Relaxed structures: P63/mmc Pt2Si3(0001) on Cmcm YSi(111)

7 cells of Pt2Si3(0001) on 3 of YSi(111), with [1-100] along [11-2]; the film is strained by +1.7% and +0.1% in the plane and −0.5% along its normal. The learned potential PET-MAD placed the film on the substrate, for up to three pairs of terminations. DFT then relaxed up to 6 Å on each side of the interface, with the rest of the substrate held and the rest of the film rigid, and the same atoms of each slab alone.

The interface (28 Pt, 72 Si and 30 Y atoms), relaxed in r2SCAN+rVV10:
130
Lattice="-4.071 5.5152 0 -12.9706 -5.5152 0 0 0 38.4" pbc="T T F"
Si -13.969 -3.34 7.36
Si -8.289 -3.34 7.36
Si -6.679 2.175 7.36
Y -12.527 -0.719 7.596
Y -6.846 -0.719 7.596
Y -5.237 4.796 7.596
Y -11.154 -4.028 8.168
Si -15.321 -1.49 8.231
Si -9.64 -1.49 8.231
Si -3.96 -1.49 8.231
Y -9.545 1.487 8.168
Y -3.864 1.487 8.168
Si -13.91 -0.582 10.124
Si -8.23 -0.582 10.124
Si -2.549 -0.582 10.124
Y -14.049 -3.53 10.301
Y -8.368 -3.53 10.301
Y -6.759 1.985 10.301
Y -11.121 -1.397 10.89
Y -5.441 -1.397 10.89
Y -3.831 4.118 10.89
Si -11.286 -4.337 11.071
Si -9.676 1.178 11.071
Si -3.996 1.178 11.071
Si -9.817 -3.464 12.857
Si -8.208 2.051 12.857
Si -2.527 2.051 12.857
Y -14.063 -0.89 13.036
Y -8.382 -0.89 13.036
Y -2.702 -0.89 13.036
Y -12.73 -4.272 13.64
Y -11.121 1.243 13.64
Y -5.44 1.243 13.64
Si -11.295 -1.698 13.818
Si -5.615 -1.698 13.818
Si -4.005 3.817 13.818
Si -9.859 -0.808 15.633
Si -4.141 -0.819 15.601
Si -15.519 -0.812 15.67
Y -9.995 -3.74 15.816
Y -8.383 1.75 15.753
Y -2.695 1.766 15.8
Y -7.054 -1.604 16.287
Y -5.447 3.915 16.308
Y -12.757 -1.573 16.43
Si -5.556 0.958 16.528
Si -12.901 -4.546 16.607
Si -11.298 0.944 16.576
Si -9.785 1.894 18.348
Si -11.46 -3.563 18.358
Si -4.178 1.815 18.393
Y -4.261 -1.08 18.627
Y -15.749 -1.007 18.835
Y -9.976 -1.012 18.761
Si -7.093 -1.787 18.964
Y -7.063 1.066 19.019
Si -5.603 3.626 19.006
Y -1.436 1.113 19.163
Y -12.712 1.335 19.227
Si -12.878 -1.735 19.283
Pt -11.381 -3.766 20.854
Pt -4.783 1.045 20.901
Pt -8.914 2.406 20.976
Pt -14.334 -2.327 21.229
Pt -7.812 -1.706 21.172
Pt -11.842 -0.491 21.222
Pt -5.363 4.426 21.187
Si -3.708 -1.008 21.693
Si -14.14 -0.014 21.814
Si -7.252 0.62 21.82
Si -10.04 -1.952 21.852
Si -10.975 1.675 21.906
Si -3.636 2.904 21.855
Si -13.446 -4.505 21.954
Si -4.928 0.875 23.296
Si -11.289 -3.842 23.357
Si -8.67 2.363 23.356
Si -14.693 -2.343 23.605
Si -7.958 -1.561 23.55
Si -11.746 -0.141 23.599
Si -5.499 4.617 23.562
Pt -3.777 -1.029 24.191
Pt -7.191 0.676 24.231
Pt -13.481 -4.242 24.328
Pt -10.276 -1.856 24.29
Pt -14.064 -0.101 24.27
Pt -10.86 1.996 24.323
Pt -4.013 2.889 24.303
Si -5.677 -1.675 25.722
Si -9.205 -0.039 25.665
Si -2.565 0.675 25.687
Si -12.336 -2.473 25.769
Si -15.946 -0.872 25.79
Si -12.847 1.457 25.824
Si -6.082 2.301 25.76
Pt -13.186 -4.658 26.974
Pt -10.061 -2.295 26.974
Pt -13.659 -0.719 26.974
Pt -6.937 0.069 26.974
Pt -10.535 1.645 26.974
Pt -3.813 2.433 26.974
Pt -7.41 4.008 26.974
Si -10.927 -4.395 27.79
Si -14.524 -2.819 27.79
Si -7.802 -2.031 27.79
Si -11.4 -0.455 27.79
Si -4.678 0.332 27.79
Si -8.276 1.908 27.79
Si -5.151 4.272 27.79
Si -13.183 -4.645 29.373
Si -10.059 -2.282 29.373
Si -13.656 -0.706 29.373
Si -6.934 0.082 29.373
Si -10.532 1.658 29.373
Si -3.81 2.446 29.373
Si -7.408 4.021 29.373
Pt -10.927 -4.382 30.292
Pt -14.525 -2.806 30.292
Pt -7.803 -2.018 30.292
Pt -11.4 -0.442 30.292
Pt -4.678 0.346 30.292
Pt -8.276 1.921 30.292
Pt -5.152 4.285 30.292
Si -12.266 -2.548 31.058
Si -5.544 -1.76 31.058
Si -15.864 -0.972 31.058
Si -9.142 -0.184 31.058
Si -2.42 0.604 31.058
Si -12.739 1.392 31.058
Si -6.017 2.179 31.058

The strained slab of P63/mmc Pt2Si3(0001) alone (28 Pt and 42 Si atoms), relaxed in r2SCAN+rVV10:
70
Lattice="-4.071 5.5152 0 -12.9706 -5.5152 0 0 0 23.04" pbc="T T F"
Pt -11.48 -3.547 6.642
Pt -14.156 -2.332 6.646
Pt -11.866 -0.614 6.648
Pt -4.927 0.992 6.601
Pt -8.745 2.402 6.605
Pt -7.568 -1.696 6.682
Pt -5.455 4.266 6.678
Si -13.566 -4.616 7.149
Si -9.857 -1.852 7.149
Si -3.724 -0.965 7.125
Si -14.151 0.057 7.071
Si -7.252 0.648 7.12
Si -10.908 1.567 7.079
Si -3.549 2.866 7.084
Si -11.216 -3.88 8.919
Si -14.595 -2.385 8.911
Si -11.676 -0.189 8.915
Si -4.84 0.819 8.891
Si -8.579 2.283 8.893
Si -7.883 -1.6 8.963
Si -5.425 4.56 8.966
Pt -3.66 -1.102 9.638
Pt -13.962 -0.182 9.621
Pt -7.106 0.58 9.636
Pt -10.818 1.939 9.642
Pt -3.883 2.88 9.647
Pt -13.449 -4.315 9.654
Pt -10.174 -1.851 9.655
Si -12.284 -2.492 11.081
Si -5.623 -1.746 11.108
Si -9.117 -0.11 11.127
Si -2.478 0.617 11.125
Si -5.995 2.266 11.117
Si -15.854 -0.913 11.197
Si -12.785 1.406 11.2
Pt -13.109 -4.706 12.342
Pt -9.985 -2.342 12.342
Pt -13.583 -0.766 12.342
Pt -6.861 0.022 12.342
Pt -10.459 1.597 12.342
Pt -3.736 2.385 12.342
Pt -7.334 3.961 12.342
Si -10.85 -4.442 13.159
Si -14.448 -2.866 13.159
Si -7.726 -2.079 13.159
Si -11.324 -0.503 13.159
Si -4.602 0.285 13.159
Si -8.199 1.861 13.159
Si -5.075 4.224 13.159
Si -13.107 -4.693 14.741
Si -9.982 -2.329 14.741
Si -13.58 -0.753 14.741
Si -6.858 0.035 14.741
Si -10.456 1.61 14.741
Si -3.734 2.398 14.741
Si -7.331 3.974 14.741
Pt -10.851 -4.429 15.66
Pt -14.449 -2.853 15.66
Pt -7.727 -2.065 15.66
Pt -11.324 -0.49 15.66
Pt -4.602 0.298 15.66
Pt -8.2 1.874 15.66
Pt -5.076 4.238 15.66
Si -12.19 -2.595 16.426
Si -5.468 -1.807 16.426
Si -15.787 -1.02 16.426
Si -9.066 -0.232 16.426
Si -2.344 0.556 16.426
Si -12.663 1.344 16.426
Si -5.941 2.132 16.426

The interface (28 Pt, 72 Si and 30 Y atoms), relaxed in r2SCAN+rVV10:
130
Lattice="-4.071 5.5152 0 -12.9706 -5.5152 0 0 0 38.4" pbc="T T F"
Si -13.969 -3.34 7.348
Si -8.289 -3.34 7.348
Si -6.679 2.175 7.348
Y -12.527 -0.719 7.584
Y -6.846 -0.719 7.584
Y -5.237 4.796 7.584
Y -11.154 -4.028 8.156
Si -15.321 -1.49 8.219
Si -9.64 -1.49 8.219
Si -3.96 -1.49 8.219
Y -9.545 1.487 8.156
Y -3.864 1.487 8.156
Si -13.91 -0.582 10.112
Si -8.23 -0.582 10.112
Si -2.549 -0.582 10.112
Y -14.049 -3.53 10.289
Y -8.368 -3.53 10.289
Y -6.759 1.985 10.289
Y -11.121 -1.397 10.878
Y -5.441 -1.397 10.878
Y -3.831 4.118 10.878
Si -11.286 -4.337 11.059
Si -9.676 1.178 11.059
Si -3.996 1.178 11.059
Si -9.817 -3.464 12.845
Si -8.208 2.051 12.845
Si -2.527 2.051 12.845
Y -14.063 -0.89 13.024
Y -8.382 -0.89 13.024
Y -2.702 -0.89 13.024
Y -12.73 -4.272 13.628
Y -11.121 1.243 13.628
Y -5.44 1.243 13.628
Si -11.295 -1.698 13.806
Si -5.615 -1.698 13.806
Si -4.005 3.817 13.806
Si -15.513 -0.802 15.611
Si -9.836 -0.802 15.625
Si -4.161 -0.809 15.619
Y -10.002 -3.725 15.781
Y -8.389 1.767 15.768
Y -2.694 1.779 15.779
Y -5.46 3.928 16.247
Y -12.757 -1.593 16.415
Y -7.035 -1.577 16.427
Si -11.314 0.955 16.524
Si -5.561 0.965 16.526
Si -12.919 -4.547 16.567
Si -11.437 -3.602 18.349
Si -4.147 1.828 18.356
Si -9.819 1.897 18.359
Y -15.694 -1.094 18.595
Y -9.983 -0.966 18.675
Y -4.281 -1.061 18.892
Si -5.599 3.63 18.904
Y -7.032 1.108 19.01
Y -12.78 1.191 19.009
Si -7.161 -1.853 19.271
Si -12.915 -1.83 19.341
Y -1.278 1.017 19.253
Si -11.52 -4.38 20.781
Si -9.072 1.914 20.89
Si -2.426 2.777 21.03
Si -8.639 -2.12 21.104
Si -5.311 0.481 21.106
Si -5.906 4.22 21.113
Si -12.043 -0.534 21.163
Pt -13.029 -2.675 21.718
Pt -6.282 -1.696 21.663
Pt -3.635 4.682 21.738
Pt -9.841 -0.171 21.845
Pt -3.101 0.625 21.856
Pt -13.469 1.298 21.906
Pt -6.841 2.174 21.884
Si -4.031 -1.527 22.945
Si -10.689 -2.395 23.038
Si -14.293 -0.863 22.963
Si -7.534 -0.015 23.046
Si -11.135 1.617 22.975
Si -4.46 2.413 22.964
Si -0.806 0.768 23.128
Pt -12.69 -2.914 24.488
Pt -6.012 -2.14 24.451
Pt -9.539 -0.606 24.524
Pt -2.846 0.178 24.533
Pt -6.409 1.78 24.535
Pt -3.318 4.176 24.461
Pt -13.139 0.965 24.552
Si -11.373 -4.745 25.345
Si -8.73 1.561 25.332
Si -2.016 2.337 25.338
Si -8.252 -2.421 25.36
Si -11.814 -0.832 25.366
Si -5.124 -0.052 25.354
Si -5.583 3.9 25.361
Si -12.783 -2.917 26.916
Si -6.061 -2.129 26.916
Si -9.659 -0.553 26.916
Si -2.937 0.235 26.916
Si -13.257 1.023 26.916
Si -6.535 1.811 26.916
Si -3.41 4.174 26.916
Pt -11.454 -4.784 27.742
Pt -8.329 -2.42 27.742
Pt -11.927 -0.844 27.742
Pt -5.205 -0.057 27.742
Pt -8.803 1.519 27.742
Pt -2.081 2.307 27.742
Pt -5.679 3.883 27.742
Si -13.493 -4.519 29.337
Si -10.368 -2.156 29.337
Si -3.646 -1.368 29.337
Si -13.966 -0.58 29.337
Si -7.244 0.208 29.337
Si -10.842 1.783 29.337
Si -4.12 2.571 29.337
Pt -11.215 -4.196 30.462
Pt -14.812 -2.62 30.462
Pt -8.09 -1.833 30.462
Pt -11.688 -0.257 30.462
Pt -4.966 0.531 30.462
Pt -8.564 2.107 30.462
Pt -5.439 4.471 30.462
Si -12.564 -2.38 31.091
Si -5.842 -1.592 31.091
Si -16.162 -0.804 31.091
Si -9.44 -0.016 31.091
Si -2.718 0.772 31.091
Si -13.037 1.56 31.091
Si -6.315 2.347 31.091

The strained slab of P63/mmc Pt2Si3(0001) alone (28 Pt and 42 Si atoms), relaxed in r2SCAN+rVV10:
70
Lattice="-4.071 5.5152 0 -12.9706 -5.5152 0 0 0 23.04" pbc="T T F"
Si -8.448 -2.891 6.558
Si -12.046 -1.315 6.558
Si -5.323 -0.527 6.558
Si -15.643 0.261 6.558
Si -8.921 1.049 6.558
Si -2.199 1.836 6.558
Si -5.797 3.412 6.558
Pt -12.92 -3.443 7.195
Pt -9.796 -1.079 7.195
Pt -3.074 -0.292 7.195
Pt -13.394 0.496 7.195
Pt -6.672 1.284 7.195
Pt -10.27 2.86 7.195
Pt -3.547 3.648 7.195
Si -10.65 -3.076 8.385
Si -14.247 -1.501 8.385
Si -7.525 -0.713 8.385
Si -0.803 0.075 8.385
Si -11.123 0.863 8.385
Si -4.401 1.651 8.385
Si -7.999 3.226 8.385
Pt -12.737 -2.848 9.892
Pt -6.015 -2.061 9.892
Pt -9.613 -0.485 9.892
Pt -2.891 0.303 9.892
Pt -13.21 1.091 9.892
Pt -6.488 1.879 9.892
Pt -3.364 4.243 9.892
Si -11.407 -4.725 10.741
Si -8.282 -2.361 10.741
Si -11.88 -0.786 10.741
Si -5.158 0.002 10.741
Si -8.755 1.578 10.741
Si -2.034 2.366 10.741
Si -5.631 3.942 10.741
Si -12.74 -2.989 12.298
Si -6.018 -2.201 12.298
Si -9.615 -0.625 12.298
Si -2.893 0.162 12.298
Si -13.213 0.95 12.298
Si -6.491 1.738 12.298
Si -3.367 4.102 12.298
Pt -8.286 -2.493 13.124
Pt -11.883 -0.917 13.124
Pt -5.161 -0.129 13.124
Pt -15.481 0.659 13.124
Pt -8.759 1.447 13.124
Pt -2.037 2.235 13.124
Pt -5.635 3.81 13.124
Si -13.449 -4.592 14.72
Si -10.325 -2.229 14.72
Si -3.603 -1.441 14.72
Si -13.922 -0.653 14.72
Si -7.2 0.135 14.72
Si -10.798 1.711 14.72
Si -4.076 2.499 14.72
Pt -11.171 -4.269 15.844
Pt -14.769 -2.693 15.844
Pt -8.047 -1.905 15.844
Pt -11.644 -0.329 15.844
Pt -4.922 0.458 15.844
Pt -8.52 2.034 15.844
Pt -5.396 4.398 15.844
Si -12.52 -2.452 16.473
Si -5.798 -1.665 16.473
Si -16.118 -0.877 16.473
Si -9.396 -0.089 16.473
Si -2.674 0.699 16.473
Si -12.994 1.487 16.473
Si -6.272 2.275 16.473

The interface (28 Pt, 72 Si and 30 Y atoms), relaxed in r2SCAN+rVV10:
130
Lattice="-4.071 5.5152 0 -12.9706 -5.5152 0 0 0 38.4" pbc="T T F"
Si -13.969 -3.34 7.379
Si -8.289 -3.34 7.379
Si -6.679 2.175 7.379
Y -12.527 -0.719 7.615
Y -6.846 -0.719 7.615
Y -5.237 4.796 7.615
Y -11.154 -4.028 8.187
Si -15.321 -1.49 8.249
Si -9.64 -1.49 8.249
Si -3.96 -1.49 8.249
Y -9.545 1.487 8.187
Y -3.864 1.487 8.187
Si -13.91 -0.582 10.143
Si -8.23 -0.582 10.143
Si -2.549 -0.582 10.143
Y -14.049 -3.53 10.319
Y -8.368 -3.53 10.319
Y -6.759 1.985 10.319
Y -11.121 -1.397 10.909
Y -5.441 -1.397 10.909
Y -3.831 4.118 10.909
Si -11.286 -4.337 11.089
Si -9.676 1.178 11.089
Si -3.996 1.178 11.089
Si -9.817 -3.464 12.876
Si -8.208 2.051 12.876
Si -2.527 2.051 12.876
Y -14.063 -0.89 13.054
Y -8.382 -0.89 13.054
Y -2.702 -0.89 13.054
Y -12.73 -4.272 13.658
Y -11.121 1.243 13.658
Y -5.44 1.243 13.658
Si -11.295 -1.698 13.836
Si -5.615 -1.698 13.836
Si -4.005 3.817 13.836
Si -4.139 -0.795 15.644
Si -15.504 -0.795 15.662
Si -9.823 -0.802 15.65
Y -9.988 -3.74 15.811
Y -8.353 1.787 15.808
Y -2.693 1.796 15.813
Y -7.05 -1.571 16.283
Y -12.716 -1.566 16.444
Si -11.234 0.978 16.55
Y -5.443 3.936 16.451
Si -12.891 -4.536 16.563
Si -5.606 0.979 16.595
Si -9.796 1.867 18.348
Si -11.405 -3.621 18.422
Si -4.118 1.939 18.396
Y -4.291 -1.076 18.634
Y -15.62 -0.946 18.727
Y -9.938 -1.005 18.8
Si -7.173 -1.849 18.952
Y -1.411 1.201 19.032
Y -12.649 1.154 19.054
Si -12.78 -1.832 19.29
Y -6.897 1.034 19.283
Si -5.594 3.698 19.387
Si -4.117 1.067 20.863
Si -10.52 -3.674 21.002
Si -14.176 -2.152 21.132
Si -10.915 0.373 21.145
Si -7.967 2.742 21.089
Si -4.599 5.02 21.119
Si -7.38 -1.339 21.172
Pt -11.824 -1.831 21.911
Pt -5.557 2.848 21.867
Pt -5.115 -0.942 21.984
Pt -15.386 -0.285 22.042
Pt -8.672 0.541 22.006
Pt -8.234 -3.405 22.1
Pt -1.944 1.266 22.055
Si -12.65 -3.937 22.899
Si -9.586 -1.559 22.891
Si -2.83 -0.823 22.884
Si -13.142 -0.006 22.912
Si -6.433 0.841 22.922
Si -10.024 2.408 22.887
Si -3.328 3.11 22.903
Si -11.808 -1.818 24.431
Si -5.536 2.89 24.412
Si -8.219 -3.386 24.526
Si -5.074 -0.993 24.453
Si -15.382 -0.266 24.489
Si -8.675 0.559 24.472
Si -1.941 1.294 24.498
Pt -12.642 -3.918 25.295
Pt -9.571 -1.528 25.299
Pt -2.808 -0.816 25.296
Pt -13.128 0.001 25.317
Pt -6.42 0.824 25.315
Pt -10.01 2.419 25.286
Pt -3.294 3.146 25.301
Si -10.422 -3.67 26.672
Si -14.02 -2.094 26.672
Si -7.298 -1.306 26.672
Si -10.896 0.269 26.672
Si -4.174 1.057 26.672
Si -7.771 2.633 26.672
Si -4.647 4.996 26.672
Pt -12.68 -3.934 28.027
Pt -9.555 -1.57 28.027
Pt -2.833 -0.783 28.027
Pt -13.153 0.005 28.027
Pt -6.431 0.793 28.027
Pt -10.029 2.369 28.027
Pt -3.307 3.157 28.027
Si -8.214 -3.407 28.745
Si -11.812 -1.831 28.745
Si -5.09 -1.044 28.745
Si -15.41 -0.256 28.745
Si -8.688 0.532 28.745
Si -1.966 1.32 28.745
Si -5.563 2.896 28.745
Si -12.671 -3.931 30.505
Si -9.547 -1.568 30.505
Si -2.825 -0.78 30.505
Si -13.145 0.008 30.505
Si -6.423 0.796 30.505
Si -10.02 2.372 30.505
Si -3.298 3.16 30.505
Pt -8.207 -3.405 31.071
Pt -11.805 -1.83 31.071
Pt -5.083 -1.042 31.071
Pt -15.402 -0.254 31.071
Pt -8.681 0.534 31.071
Pt -1.959 1.322 31.071
Pt -5.556 2.898 31.071

The strained slab of P63/mmc Pt2Si3(0001) alone (28 Pt and 42 Si atoms), relaxed in r2SCAN+rVV10:
70
Lattice="-4.071 5.5152 0 -12.9706 -5.5152 0 0 0 23.04" pbc="T T F"
Si -10.41 -3.666 6.637
Si -14.007 -2.091 6.637
Si -7.285 -1.303 6.637
Si -10.883 0.273 6.637
Si -4.161 1.061 6.637
Si -7.759 2.636 6.637
Si -4.634 5 6.637
Pt -8.155 -3.405 7.375
Pt -11.753 -1.83 7.375
Pt -5.031 -1.042 7.375
Pt -15.35 -0.254 7.375
Pt -8.628 0.534 7.375
Pt -1.906 1.322 7.375
Pt -5.504 2.898 7.375
Si -12.623 -3.932 8.274
Si -9.499 -1.568 8.274
Si -2.777 -0.78 8.274
Si -13.096 0.008 8.274
Si -6.374 0.796 8.274
Si -9.972 2.371 8.274
Si -3.25 3.159 8.274
Si -8.153 -3.397 9.871
Si -11.751 -1.821 9.871
Si -5.029 -1.033 9.871
Si -15.348 -0.246 9.871
Si -8.626 0.542 9.871
Si -1.904 1.33 9.871
Si -5.502 2.906 9.871
Pt -12.617 -3.922 10.664
Pt -9.493 -1.558 10.664
Pt -2.771 -0.77 10.664
Pt -13.091 0.018 10.664
Pt -6.369 0.806 10.664
Pt -9.966 2.381 10.664
Pt -3.244 3.169 10.664
Si -10.372 -3.669 12.033
Si -13.969 -2.093 12.033
Si -7.247 -1.306 12.033
Si -10.845 0.27 12.033
Si -4.123 1.058 12.033
Si -7.721 2.634 12.033
Si -4.596 4.997 12.033
Pt -12.629 -3.933 13.388
Pt -9.505 -1.569 13.388
Pt -2.783 -0.782 13.388
Pt -13.102 0.006 13.388
Pt -6.38 0.794 13.388
Pt -9.978 2.37 13.388
Pt -3.256 3.158 13.388
Si -8.164 -3.406 14.106
Si -11.761 -1.83 14.106
Si -5.039 -1.042 14.106
Si -15.359 -0.255 14.106
Si -8.637 0.533 14.106
Si -1.915 1.321 14.106
Si -5.513 2.897 14.106
Si -12.621 -3.93 15.866
Si -9.496 -1.567 15.866
Si -2.774 -0.779 15.866
Si -13.094 0.009 15.866
Si -6.372 0.797 15.866
Si -9.97 2.373 15.866
Si -3.248 3.161 15.866
Pt -8.156 -3.404 16.432
Pt -11.754 -1.829 16.432
Pt -5.032 -1.041 16.432
Pt -15.352 -0.253 16.432
Pt -8.63 0.535 16.432
Pt -1.908 1.323 16.432
Pt -5.505 2.899 16.432
